Relaxed structures from a DFT study of N on C's site at the C core of the basal 90° Shockley partial in SiC (P63mc)

They can include metastable forms and reference structures, such as a clean host or a free molecule. Learned potentials proposed many of the starting structures, and made any amorphous part.

The defect in the dipole's cell (C447NSi448, charge +1), relaxed in r2SCAN:
896
Lattice="19.5527 -20.1928 -1.5565 17.7566 20.1928 1.5522 0 0 12.3107" pbc="T T T"
C 8.888 -5.498 -0.062
C 17.58 -17.965 -0.015
Si 19.369 -17.341 -0.01
C 19.455 -15.449 -0.011
Si 15.938 -14.795 -0.012
Si 21.241 -14.822 -0.012
C 15.97 -12.904 -0.012
C 21.284 -12.921 -0.014
Si 14.206 -12.275 -0.012
Si 19.511 -12.287 -0.012
Si 24.852 -12.308 -0.02
C 14.205 -10.401 -0.012
C 19.521 -10.395 -0.012
C 24.866 -10.399 -0.014
Si 12.43 -9.791 -0.014
Si 17.743 -9.765 -0.011
Si 23.084 -9.755 -0.012
Si 28.433 -9.76 -0.016
C 12.412 -7.916 -0.019
C 17.721 -7.872 -0.01
C 23.076 -7.845 -0.009
C 28.442 -7.832 -0.009
Si 8.883 -7.354 -0.035
Si 14.172 -7.284 -0.012
Si 19.49 -7.24 -0.009
Si 24.858 -7.197 -0.008
Si 30.235 -7.206 -0.017
C 14.13 -5.405 -0.008
C 19.436 -5.35 -0.007
C 24.829 -5.286 -0.003
C 30.262 -5.289 -0.021
Si 10.647 -4.891 -0.02
Si 5.408 -4.815 -0.023
Si 15.876 -4.749 -0.006
Si 21.202 -4.706 -0.009
Si 32.082 -4.689 -0.012
Si 26.619 -4.618 0.031
C 10.651 -3.058 -0.009
C 5.497 -2.922 -0.018
C 15.772 -2.857 0.002
C 21.085 -2.81 -0.011
C 32.165 -2.784 -0.017
Si 13.989 -2.255 0.004
Si 3.79 -2.24 0.01
Si 19.266 -2.197 -0.005
Si 24.642 -2.115 0.012
Si 30.376 -2.107 -0.029
C 13.772 -0.367 0.034
C 19.053 -0.312 -0.002
C 36.015 -0.303 -0.006
C 26.564 -2.684 0.092
C 4.064 -0.346 0.074
Si 11.981 0.228 0.077
Si 5.928 0.259 0.091
Si 27.169 0.537 0.371
Si 9.397 0.205 1.205
C 8.081 -3.008 1.37
Si 25.078 0.535 1.404
C 8.949 2.066 1.428
C 20.232 -17.98 1.532
Si 22.036 -17.359 1.535
C 22.119 -15.465 1.528
C 16.807 -15.432 1.526
Si 18.583 -14.807 1.526
Si 23.917 -14.848 1.521
C 13.326 -12.882 1.528
C 18.623 -12.912 1.526
C 23.954 -12.939 1.521
Si 16.856 -12.281 1.526
Si 22.177 -12.293 1.525
C 11.549 -10.409 1.526
C 16.86 -10.397 1.527
C 22.191 -10.394 1.527
C 27.54 -10.41 1.522
Si 9.773 -9.808 1.523
Si 15.085 -9.777 1.527
Si 20.408 -9.761 1.528
Si 25.76 -9.754 1.525
C 9.765 -7.94 1.511
C 15.063 -7.893 1.526
C 20.391 -7.862 1.529
C 25.762 -7.832 1.529
Si 11.531 -7.328 1.526
Si 16.825 -7.257 1.529
Si 22.168 -7.225 1.53
Si 27.549 -7.187 1.534
C 11.51 -5.463 1.529
C 6.26 -5.45 1.515
C 16.772 -5.371 1.532
C 22.119 -5.33 1.531
C 27.557 -5.268 1.547
Si 8.032 -4.879 1.458
Si 13.245 -4.79 1.53
Si 18.528 -4.726 1.532
Si 23.892 -4.675 1.534
Si 29.385 -4.656 1.532
C 2.891 -2.87 1.54
C 13.166 -2.896 1.543
C 18.411 -2.832 1.535
C 23.775 -2.781 1.536
C 29.456 -2.759 1.533
Si 6.369 -2.374 1.53
Si 11.4 -2.317 1.522
Si 16.611 -2.217 1.542
Si 21.938 -2.174 1.533
Si 33.118 -2.173 1.527
C 1.35 -0.317 1.55
C 21.691 -0.292 1.531
C 33.363 -0.281 1.5
Si 19.893 0.329 1.541
Si 35.162 0.337 1.523
Si 29.927 0.395 1.524
C 3.353 2.195 1.549
C 19.724 2.221 1.542
Si 5.174 2.803 1.541
Si 10.753 2.752 1.521
Si 16.155 2.822 1.546
Si 21.469 2.865 1.54
Si 31.858 2.894 1.543
C 5.248 4.697 1.534
C 10.681 4.651 1.531
C 16.066 4.712 1.543
C 21.395 4.75 1.545
C 31.921 4.78 1.543
Si 7.054 5.31 1.507
Si 12.468 5.313 1.539
Si 17.838 5.356 1.543
Si 28.426 5.458 1.548
C 7.078 7.228 1.526
C 12.441 7.223 1.541
C 17.797 7.251 1.543
C 23.118 7.284 1.547
C 28.426 7.323 1.542
Si 10.654 7.854 1.537
Si 16.013 7.87 1.543
Si 21.341 7.887 1.544
Si 26.651 7.915 1.548
C 10.658 9.771 1.541
C 16.007 9.764 1.544
C 21.329 9.766 1.542
C 26.644 9.778 1.538
Si 14.229 10.402 1.544
Si 19.558 10.396 1.543
Si 24.867 10.382 1.54
C 14.252 12.308 1.546
C 19.573 12.288 1.544
C 24.866 12.253 1.534
Si 16.04 12.929 1.546
Si 21.347 12.898 1.541
C 16.097 14.824 1.549
C 21.391 14.783 1.542
Si 17.892 15.449 1.548
Si 27.662 -2.092 1.607
C 11.124 -0.427 1.608
C 16.388 -0.331 1.559
Si 3.152 0.307 1.566
Si 14.571 0.285 1.585
C 14.381 2.177 1.551
C 30.083 2.289 1.558
C 24.91 2.387 1.552
Si 26.662 2.991 1.602
C 26.664 4.848 1.574
Si 23.146 5.404 1.551
C 18.008 17.347 1.554
Si 16.257 17.994 1.551
C 28.156 -0.239 1.737
C 6.753 -0.531 1.772
N 8.321 -0.544 2.484
Si 8.824 -2.395 2.909
Si 8.883 -7.343 3.045
C 8.88 -5.475 3.019
Si 24.682 -2.119 3.045
C 24.409 -0.237 3.001
C 30.821 -0.249 3.014
Si 22.553 0.36 3.05
Si 7.929 2.728 2.972
C 7.953 4.639 3.026
C 17.576 -17.964 3.065
Si 19.365 -17.34 3.068
C 19.453 -15.448 3.066
Si 15.949 -14.782 3.066
Si 21.239 -14.82 3.065
C 15.977 -12.897 3.067
C 21.282 -12.92 3.064
Si 14.208 -12.277 3.068
Si 19.51 -12.287 3.066
Si 24.854 -12.31 3.058
C 14.207 -10.404 3.067
C 19.52 -10.395 3.067
C 24.867 -10.4 3.063
Si 12.433 -9.796 3.064
Si 17.742 -9.767 3.067
Si 23.084 -9.755 3.065
Si 28.433 -9.76 3.064
C 12.419 -7.926 3.059
C 17.72 -7.874 3.068
C 23.077 -7.845 3.068
C 28.442 -7.831 3.074
Si 14.175 -7.285 3.063
Si 19.489 -7.241 3.069
Si 24.859 -7.199 3.068
Si 30.235 -7.205 3.075
C 14.134 -5.406 3.064
C 19.434 -5.352 3.071
C 24.832 -5.289 3.069
C 30.263 -5.289 3.084
Si 5.406 -4.823 3.065
Si 10.623 -4.84 3.051
Si 15.876 -4.747 3.071
Si 21.2 -4.708 3.07
Si 32.088 -4.697 3.074
Si 26.622 -4.62 3.076
C 5.496 -2.941 3.073
C 10.581 -2.932 3.059
C 15.77 -2.853 3.078
C 21.079 -2.815 3.071
C 32.184 -2.802 3.078
C 26.572 -2.688 3.079
Si 3.782 -2.251 3.079
Si 13.983 -2.249 3.087
Si 19.264 -2.199 3.075
Si 30.413 -2.111 3.07
C 3.984 -0.35 3.104
C 13.695 -0.367 3.141
C 19.044 -0.315 3.073
C 36.004 -0.302 3.074
Si 0.504 0.322 3.092
Si 17.247 0.312 3.086
Si 32.564 0.361 3.051
C 6.065 2.135 3.065
C 11.663 2.115 3.087
C 17.069 2.204 3.083
C 22.353 2.247 3.082
C 32.711 2.255 3.076
C 27.526 2.377 3.149
Si 13.458 2.784 3.09
Si 18.826 2.844 3.079
Si 24.07 2.93 3.101
Si 34.485 2.871 3.076
Si 29.277 2.999 3.093
C 13.376 4.679 3.081
C 18.74 4.731 3.081
C 24.03 4.802 3.101
C 29.3 4.852 3.083
Si 9.758 5.279 3.065
Si 15.158 5.336 3.082
Si 20.5 5.374 3.083
Si 25.782 5.445 3.107
Si 31.07 5.436 3.081
C 9.757 7.205 3.075
C 15.121 7.238 3.082
C 20.462 7.263 3.082
C 25.769 7.312 3.091
Si 7.978 7.864 3.069
Si 13.333 7.86 3.081
Si 18.683 7.878 3.082
Si 23.993 7.903 3.086
Si 29.31 7.918 3.082
C 13.331 9.766 3.083
C 18.672 9.766 3.082
C 23.983 9.772 3.08
Si 11.553 10.419 3.081
Si 16.898 10.399 3.082
Si 22.211 10.39 3.081
C 11.569 12.342 3.085
C 16.919 12.297 3.084
C 22.218 12.273 3.08
Si 18.699 12.917 3.084
Si 23.991 12.867 3.073
Si 13.367 12.951 3.084
C 18.755 14.808 3.086
C 13.413 14.851 3.085
Si 20.538 15.426 3.083
Si 15.222 15.467 3.087
C 15.331 17.366 3.088
Si 18.911 17.979 3.093
Si 11.825 0.218 3.195
Si 5.762 0.258 3.154
Si 27.876 0.564 3.443
Si 8.338 0.223 4.344
C 8.059 -2.991 4.49
Si 29.97 0.54 4.472
C 8.793 2.066 4.488
C 20.232 -17.978 4.605
Si 22.034 -17.357 4.609
C 22.119 -15.464 4.602
C 16.805 -15.434 4.605
Si 18.583 -14.809 4.606
Si 23.916 -14.846 4.596
C 13.322 -12.889 4.607
C 18.623 -12.913 4.605
C 23.953 -12.938 4.596
Si 16.856 -12.281 4.606
Si 22.177 -12.293 4.602
C 11.55 -10.409 4.603
C 16.86 -10.397 4.607
C 22.191 -10.394 4.604
C 27.539 -10.411 4.599
Si 9.774 -9.809 4.598
Si 15.085 -9.775 4.605
Si 20.409 -9.76 4.605
Si 25.76 -9.753 4.603
C 9.766 -7.943 4.583
C 15.062 -7.89 4.604
C 20.393 -7.86 4.607
C 25.761 -7.83 4.608
Si 11.53 -7.326 4.589
Si 16.825 -7.257 4.607
Si 22.17 -7.222 4.607
Si 27.544 -7.178 4.613
C 6.259 -5.458 4.596
C 11.509 -5.457 4.583
C 16.772 -5.371 4.61
C 22.125 -5.325 4.609
C 27.535 -5.244 4.625
Si 8.021 -4.871 4.554
Si 13.253 -4.801 4.604
Si 18.527 -4.726 4.61
Si 23.904 -4.668 4.607
Si 29.339 -4.604 4.609
C 2.894 -2.864 4.62
C 13.185 -2.919 4.614
C 18.41 -2.833 4.613
C 23.809 -2.766 4.599
C 29.338 -2.63 4.605
Si 11.426 -2.366 4.634
Si 6.37 -2.303 4.607
Si 16.613 -2.217 4.618
Si 21.95 -2.172 4.603
Si 33.129 -2.174 4.608
C 1.366 -0.317 4.638
C 16.403 -0.331 4.624
C 21.691 -0.293 4.58
C 33.363 -0.282 4.606
Si 14.597 0.287 4.642
Si 19.891 0.328 4.602
Si 35.16 0.338 4.616
Si 25.118 0.387 4.6
C 3.368 2.189 4.632
C 14.397 2.179 4.624
C 19.719 2.22 4.617
C 24.957 2.285 4.633
C 30.141 2.391 4.621
Si 10.695 2.686 4.6
Si 5.195 2.79 4.629
Si 16.163 2.825 4.622
Si 21.462 2.865 4.618
Si 31.891 2.937 4.617
C 10.653 4.615 4.61
C 5.255 4.689 4.615
C 16.071 4.714 4.62
C 21.392 4.751 4.621
C 26.662 4.834 4.649
C 31.941 4.809 4.618
Si 7.061 5.297 4.588
Si 12.454 5.296 4.617
Si 17.841 5.357 4.62
Si 23.14 5.417 4.627
Si 28.425 5.447 4.631
C 7.08 7.221 4.604
C 12.435 7.214 4.618
C 17.799 7.252 4.621
C 23.114 7.292 4.624
C 28.426 7.317 4.623
Si 10.653 7.855 4.614
Si 16.014 7.871 4.62
Si 21.339 7.89 4.622
Si 26.651 7.914 4.626
C 10.657 9.771 4.618
C 16.007 9.765 4.621
C 21.327 9.769 4.62
C 26.644 9.776 4.616
Si 14.23 10.404 4.62
Si 19.556 10.396 4.621
Si 24.868 10.384 4.617
C 14.252 12.311 4.623
C 19.571 12.287 4.622
C 24.868 12.258 4.611
Si 16.04 12.93 4.623
Si 21.345 12.896 4.62
C 16.097 14.825 4.625
C 21.389 14.779 4.621
Si 17.891 15.451 4.626
C 18.007 17.35 4.631
Si 16.253 17.995 4.629
Si 27.38 -2.064 4.674
C 6.611 -0.401 4.674
Si 3.181 0.3 4.665
Si 26.668 2.973 4.676
C 11.031 -0.537 4.84
C 26.893 -0.232 4.799
C 9.496 -0.567 5.504
Si 8.981 -2.392 5.976
C 17.58 -17.965 6.141
Si 19.369 -17.341 6.145
C 19.455 -15.449 6.144
Si 15.938 -14.795 6.144
Si 21.242 -14.822 6.143
C 15.97 -12.904 6.144
C 21.284 -12.921 6.142
Si 14.206 -12.275 6.144
Si 19.512 -12.287 6.143
Si 24.853 -12.308 6.135
C 14.205 -10.401 6.143
C 19.521 -10.395 6.144
C 24.866 -10.399 6.141
Si 12.43 -9.792 6.141
Si 17.743 -9.765 6.144
Si 23.084 -9.755 6.143
Si 28.433 -9.76 6.139
C 12.412 -7.916 6.136
C 17.721 -7.872 6.145
C 23.076 -7.845 6.146
C 28.442 -7.832 6.146
Si 8.883 -7.354 6.119
Si 14.173 -7.284 6.144
Si 19.49 -7.24 6.146
Si 24.858 -7.197 6.147
Si 30.235 -7.206 6.138
C 8.89 -5.499 6.09
C 14.131 -5.406 6.147
C 19.436 -5.35 6.148
C 30.262 -5.289 6.134
Si 10.648 -4.891 6.138
Si 5.408 -4.814 6.134
Si 15.877 -4.749 6.15
Si 21.202 -4.706 6.147
Si 32.082 -4.689 6.144
C 10.656 -3.058 6.147
C 5.494 -2.924 6.135
C 21.085 -2.81 6.145
C 32.165 -2.784 6.139
Si 30.376 -2.107 6.126
C 24.232 -0.261 6.104
C 36.015 -0.303 6.148
C 30.644 -0.216 6.079
Si 22.488 0.351 6.13
Si 32.498 0.371 6.124
C 11.689 2.12 6.143
Si 7.948 2.723 6.094
C 7.959 4.64 6.122
Si 9.76 5.284 6.145
Si 7.978 7.864 6.146
C 24.829 -5.286 6.152
Si 26.619 -4.618 6.186
C 15.774 -2.857 6.157
C 26.564 -2.684 6.247
Si 13.993 -2.255 6.161
Si 3.79 -2.239 6.164
Si 19.266 -2.198 6.151
Si 24.641 -2.115 6.168
C 13.785 -0.367 6.185
C 4.064 -0.346 6.221
C 19.053 -0.312 6.153
Si 11.998 0.23 6.231
Si 0.501 0.324 6.165
Si 17.241 0.311 6.167
C 6.099 2.139 6.181
C 17.067 2.203 6.164
C 22.344 2.246 6.152
C 32.699 2.257 6.155
C 27.514 2.354 6.227
Si 13.469 2.796 6.154
Si 18.825 2.841 6.16
Si 24.065 2.934 6.155
Si 29.268 2.947 6.176
Si 34.481 2.868 6.157
C 13.381 4.687 6.156
C 18.74 4.729 6.16
C 24.027 4.804 6.159
C 29.293 4.82 6.168
Si 15.161 5.339 6.157
Si 20.5 5.373 6.161
Si 25.782 5.443 6.181
Si 31.063 5.425 6.159
C 9.759 7.208 6.152
C 15.123 7.24 6.158
C 20.462 7.262 6.161
C 25.769 7.311 6.167
Si 13.335 7.86 6.156
Si 18.683 7.878 6.16
Si 23.993 7.903 6.163
Si 29.31 7.919 6.16
C 13.333 9.764 6.158
C 18.672 9.765 6.16
C 23.984 9.772 6.157
Si 11.555 10.415 6.158
Si 16.898 10.399 6.16
Si 22.211 10.389 6.158
C 11.575 12.331 6.163
C 16.919 12.298 6.162
C 22.218 12.272 6.157
Si 13.369 12.948 6.164
Si 18.699 12.918 6.161
Si 23.991 12.864 6.153
C 13.419 14.847 6.167
C 18.754 14.809 6.163
Si 20.538 15.429 6.163
Si 15.225 15.466 6.165
C 15.337 17.364 6.168
Si 18.913 17.98 6.173
Si 5.934 0.247 6.278
Si 27.169 0.537 6.527
Si 9.409 0.208 7.366
C 8.072 -3.028 7.515
Si 8.029 -4.88 7.612
Si 25.078 0.535 7.56
C 8.968 2.093 7.565
C 20.233 -17.98 7.687
Si 22.038 -17.36 7.689
C 22.12 -15.466 7.683
C 16.807 -15.432 7.682
Si 18.583 -14.807 7.682
Si 23.918 -14.849 7.676
C 13.326 -12.882 7.683
C 18.623 -12.912 7.682
C 23.954 -12.939 7.676
Si 16.856 -12.281 7.682
Si 22.178 -12.294 7.68
C 11.549 -10.409 7.681
C 16.86 -10.398 7.682
C 22.191 -10.394 7.682
C 27.54 -10.41 7.678
Si 9.773 -9.808 7.678
Si 15.085 -9.777 7.682
Si 20.408 -9.761 7.683
Si 25.76 -9.754 7.68
C 9.765 -7.941 7.665
C 15.063 -7.893 7.681
C 20.391 -7.862 7.685
C 25.762 -7.832 7.685
Si 11.531 -7.327 7.681
Si 16.825 -7.257 7.684
Si 22.168 -7.225 7.685
Si 27.549 -7.187 7.69
C 6.257 -5.455 7.67
C 11.51 -5.464 7.685
C 16.772 -5.371 7.688
C 22.118 -5.33 7.687
C 27.557 -5.268 7.702
Si 13.244 -4.789 7.686
Si 18.528 -4.726 7.688
Si 23.892 -4.675 7.689
Si 29.385 -4.656 7.688
C 2.892 -2.87 7.695
C 13.168 -2.897 7.698
C 18.412 -2.833 7.69
C 23.775 -2.781 7.691
C 29.456 -2.759 7.688
Si 6.373 -2.359 7.681
Si 11.4 -2.313 7.684
Si 16.611 -2.217 7.698
Si 21.938 -2.174 7.689
Si 33.118 -2.173 7.682
C 11.153 -0.422 7.747
C 1.35 -0.317 7.703
C 16.389 -0.331 7.716
C 21.69 -0.292 7.686
C 33.364 -0.281 7.655
Si 3.153 0.304 7.719
Si 14.571 0.285 7.741
Si 19.892 0.328 7.697
Si 35.163 0.337 7.678
Si 29.927 0.395 7.679
C 3.354 2.194 7.704
C 14.381 2.177 7.707
C 19.723 2.221 7.698
C 30.083 2.289 7.713
C 24.91 2.387 7.707
Si 5.179 2.8 7.698
Si 10.755 2.76 7.671
Si 16.155 2.822 7.702
Si 21.468 2.865 7.696
Si 31.858 2.894 7.699
C 5.249 4.697 7.689
C 10.687 4.659 7.686
C 16.067 4.712 7.698
C 21.395 4.75 7.701
C 26.664 4.847 7.729
C 31.921 4.78 7.698
Si 7.056 5.308 7.663
Si 12.471 5.317 7.695
Si 17.838 5.356 7.698
Si 23.146 5.404 7.706
Si 28.426 5.458 7.703
C 7.078 7.227 7.681
C 12.443 7.226 7.696
C 17.797 7.251 7.698
C 23.118 7.284 7.702
C 28.426 7.323 7.698
Si 10.655 7.855 7.693
Si 16.013 7.87 7.698
Si 21.341 7.887 7.699
Si 26.651 7.915 7.703
C 10.658 9.771 7.697
C 16.007 9.765 7.699
C 21.329 9.766 7.697
C 26.644 9.778 7.693
Si 14.229 10.402 7.699
Si 19.558 10.396 7.698
Si 24.867 10.382 7.695
C 14.252 12.308 7.702
C 19.572 12.288 7.699
C 24.866 12.253 7.69
Si 16.04 12.929 7.701
Si 21.347 12.897 7.697
C 16.097 14.824 7.704
C 21.391 14.782 7.697
Si 17.891 15.449 7.704
C 18.008 17.346 7.709
Si 16.257 17.994 7.706
Si 27.662 -2.093 7.763
Si 26.662 2.991 7.758
C 6.749 -0.522 7.91
C 28.157 -0.239 7.892
C 8.28 -0.53 8.627
Si 8.811 -2.361 9.059
Si 7.94 2.722 9.127
C 17.576 -17.964 9.22
Si 19.365 -17.34 9.223
C 19.453 -15.448 9.221
Si 15.949 -14.782 9.222
Si 21.239 -14.821 9.22
C 15.977 -12.897 9.222
C 21.282 -12.92 9.219
Si 14.208 -12.277 9.223
Si 19.51 -12.287 9.221
Si 24.855 -12.311 9.213
C 14.207 -10.404 9.222
C 19.52 -10.396 9.222
C 24.867 -10.4 9.219
Si 12.432 -9.796 9.22
Si 17.742 -9.767 9.222
Si 23.084 -9.756 9.221
Si 28.433 -9.76 9.219
C 12.418 -7.926 9.215
C 17.72 -7.874 9.223
C 23.077 -7.845 9.223
C 28.442 -7.832 9.229
Si 8.883 -7.342 9.2
Si 14.174 -7.285 9.219
Si 19.489 -7.241 9.224
Si 24.859 -7.199 9.224
Si 30.235 -7.206 9.231
C 8.879 -5.479 9.174
C 14.133 -5.406 9.22
C 19.434 -5.352 9.227
C 24.832 -5.289 9.225
C 30.263 -5.289 9.239
Si 5.408 -4.82 9.218
Si 10.62 -4.835 9.205
Si 15.875 -4.747 9.227
Si 21.2 -4.708 9.226
Si 32.088 -4.697 9.229
Si 26.622 -4.62 9.231
C 5.497 -2.94 9.226
C 10.575 -2.937 9.212
C 15.769 -2.853 9.234
C 21.079 -2.815 9.227
C 32.185 -2.802 9.233
C 26.572 -2.688 9.234
Si 3.785 -2.248 9.233
Si 13.981 -2.249 9.242
Si 19.263 -2.199 9.23
Si 24.682 -2.119 9.2
Si 30.413 -2.111 9.225
C 19.043 -0.315 9.23
C 36.005 -0.302 9.23
C 24.409 -0.237 9.157
C 30.821 -0.249 9.17
Si 0.506 0.322 9.247
Si 17.245 0.311 9.243
Si 22.553 0.36 9.205
Si 32.565 0.361 9.207
C 6.069 2.131 9.22
C 11.66 2.119 9.243
C 17.068 2.204 9.239
C 22.353 2.247 9.237
C 32.711 2.255 9.231
Si 13.454 2.784 9.246
Si 18.825 2.844 9.235
Si 34.485 2.871 9.231
Si 29.277 2.999 9.248
C 7.955 4.64 9.181
C 13.376 4.68 9.236
C 18.74 4.73 9.236
C 29.3 4.852 9.238
Si 9.759 5.281 9.22
Si 15.158 5.336 9.238
Si 20.5 5.374 9.238
Si 31.07 5.436 9.237
C 9.758 7.207 9.23
C 15.121 7.238 9.237
C 20.462 7.263 9.238
C 25.769 7.312 9.246
Si 7.978 7.863 9.224
Si 13.334 7.861 9.237
Si 18.683 7.878 9.237
Si 23.993 7.903 9.241
Si 29.31 7.918 9.237
C 13.332 9.767 9.238
C 18.672 9.765 9.237
C 23.983 9.771 9.235
Si 11.553 10.419 9.236
Si 16.898 10.399 9.238
Si 22.211 10.39 9.236
C 11.569 12.343 9.24
C 16.919 12.297 9.239
C 22.217 12.272 9.235
Si 18.699 12.917 9.239
Si 23.99 12.866 9.228
Si 13.367 12.951 9.239
C 18.755 14.808 9.241
C 13.413 14.851 9.24
Si 20.538 15.426 9.239
Si 15.223 15.467 9.242
C 15.331 17.366 9.243
Si 18.912 17.979 9.248
C 13.693 -0.367 9.298
C 3.975 -0.349 9.261
Si 5.763 0.244 9.293
Si 11.818 0.222 9.344
C 27.526 2.377 9.304
Si 24.07 2.93 9.257
C 24.03 4.802 9.256
Si 25.782 5.445 9.262
Si 27.876 0.564 9.599
Si 8.338 0.215 10.445
C 8.057 -3.007 10.649
Si 29.971 0.54 10.628
C 9.765 -7.942 10.74
Si 11.529 -7.325 10.744
C 11.508 -5.458 10.738
Si 8.02 -4.871 10.708
C 21.691 -0.292 10.736
C 8.795 2.078 10.659
Si 7.063 5.294 10.743
C 20.231 -17.978 10.761
Si 22.034 -17.356 10.763
C 22.119 -15.464 10.758
C 16.805 -15.434 10.761
Si 18.583 -14.809 10.761
Si 23.917 -14.846 10.75
C 13.322 -12.889 10.762
C 18.623 -12.913 10.761
C 23.953 -12.938 10.752
Si 16.856 -12.281 10.762
Si 22.177 -12.293 10.757
C 11.549 -10.409 10.758
C 16.86 -10.397 10.762
C 22.191 -10.394 10.759
C 27.539 -10.411 10.755
Si 9.773 -9.809 10.754
Si 15.085 -9.775 10.76
Si 20.409 -9.76 10.761
Si 25.76 -9.753 10.758
C 15.062 -7.89 10.76
C 20.393 -7.86 10.762
C 25.761 -7.83 10.763
Si 16.825 -7.256 10.762
Si 22.17 -7.222 10.762
Si 27.544 -7.178 10.768
C 6.257 -5.461 10.751
C 16.771 -5.371 10.765
C 22.125 -5.325 10.764
C 27.535 -5.244 10.781
Si 13.25 -4.8 10.759
Si 18.527 -4.726 10.766
Si 23.904 -4.668 10.762
Si 29.339 -4.604 10.764
C 2.896 -2.864 10.776
C 13.18 -2.917 10.77
C 18.409 -2.833 10.769
C 23.809 -2.766 10.755
C 29.338 -2.63 10.76
Si 11.416 -2.366 10.782
Si 6.376 -2.3 10.759
Si 16.611 -2.217 10.774
Si 21.95 -2.172 10.759
Si 33.129 -2.174 10.764
Si 27.38 -2.064 10.829
C 6.594 -0.403 10.833
C 1.365 -0.317 10.796
C 16.399 -0.331 10.782
C 33.364 -0.282 10.762
Si 3.18 0.3 10.816
Si 14.59 0.287 10.8
Si 19.891 0.328 10.758
Si 35.161 0.338 10.772
Si 25.118 0.387 10.755
C 3.368 2.189 10.788
C 14.394 2.179 10.781
C 19.719 2.22 10.772
C 24.957 2.286 10.788
C 30.141 2.391 10.777
Si 10.684 2.687 10.754
Si 5.197 2.787 10.777
Si 16.161 2.825 10.778
Si 21.462 2.865 10.773
Si 31.891 2.937 10.773
Si 26.668 2.973 10.831
C 10.654 4.618 10.766
C 5.256 4.687 10.77
C 16.07 4.713 10.776
C 21.392 4.751 10.776
C 26.662 4.834 10.804
C 31.941 4.809 10.774
Si 12.453 5.297 10.772
Si 17.84 5.357 10.776
Si 23.14 5.417 10.783
Si 28.425 5.447 10.786
C 7.081 7.219 10.76
C 12.435 7.214 10.773
C 17.799 7.252 10.776
C 23.114 7.292 10.779
C 28.426 7.317 10.778
Si 10.653 7.855 10.77
Si 16.014 7.87 10.775
Si 21.339 7.89 10.777
Si 26.651 7.914 10.782
C 10.657 9.771 10.774
C 16.007 9.765 10.776
C 21.327 9.768 10.775
C 26.644 9.776 10.771
Si 14.23 10.404 10.776
Si 19.556 10.396 10.776
Si 24.868 10.384 10.772
C 14.252 12.311 10.778
C 19.571 12.287 10.777
C 24.867 12.256 10.767
Si 16.04 12.93 10.778
Si 21.345 12.896 10.775
C 16.097 14.825 10.78
C 21.389 14.78 10.776
Si 17.892 15.451 10.781
C 18.008 17.35 10.787
Si 16.254 17.995 10.784
C 11.012 -0.537 11.002
C 26.893 -0.232 10.954
C 9.463 -0.558 11.683
Si 8.976 -2.393 12.116
C 30.644 -0.216 12.234
Si 7.948 2.721 12.243
C 24.232 -0.261 12.259
Si 0.5 0.324 12.321
Si 17.24 0.311 12.322
Si 22.489 0.351 12.285
Si 32.498 0.371 12.279
C 6.097 2.142 12.337
C 11.682 2.118 12.302
C 17.066 2.204 12.319
C 22.345 2.246 12.307
C 32.699 2.257 12.31
Si 13.465 2.795 12.311
Si 18.825 2.841 12.315
Si 24.065 2.934 12.31
Si 29.268 2.947 12.331
Si 34.481 2.868 12.313
C 7.959 4.638 12.283
C 13.379 4.686 12.312
C 18.74 4.729 12.315
C 24.027 4.804 12.314
C 29.293 4.82 12.324
Si 9.759 5.283 12.299
Si 15.16 5.338 12.313
Si 20.5 5.373 12.316
Si 25.782 5.443 12.336
Si 31.063 5.425 12.315
C 9.758 7.208 12.308
C 15.122 7.239 12.314
C 20.462 7.262 12.316
C 25.769 7.311 12.322
Si 7.978 7.864 12.302
Si 13.334 7.859 12.311
Si 18.683 7.878 12.315
Si 23.993 7.903 12.318
Si 29.31 7.92 12.315
C 13.333 9.764 12.313
C 18.672 9.765 12.315
C 23.983 9.771 12.312
Si 11.555 10.414 12.314
Si 16.898 10.399 12.316
Si 22.211 10.389 12.313
C 11.575 12.331 12.318
C 16.919 12.298 12.317
C 22.217 12.271 12.312
Si 13.369 12.948 12.319
Si 18.699 12.918 12.316
Si 23.99 12.863 12.307
C 13.419 14.848 12.322
C 18.755 14.81 12.319
Si 20.539 15.429 12.317
Si 15.225 15.466 12.321
C 15.337 17.364 12.324
Si 18.914 17.979 12.329
C 27.514 2.354 12.383
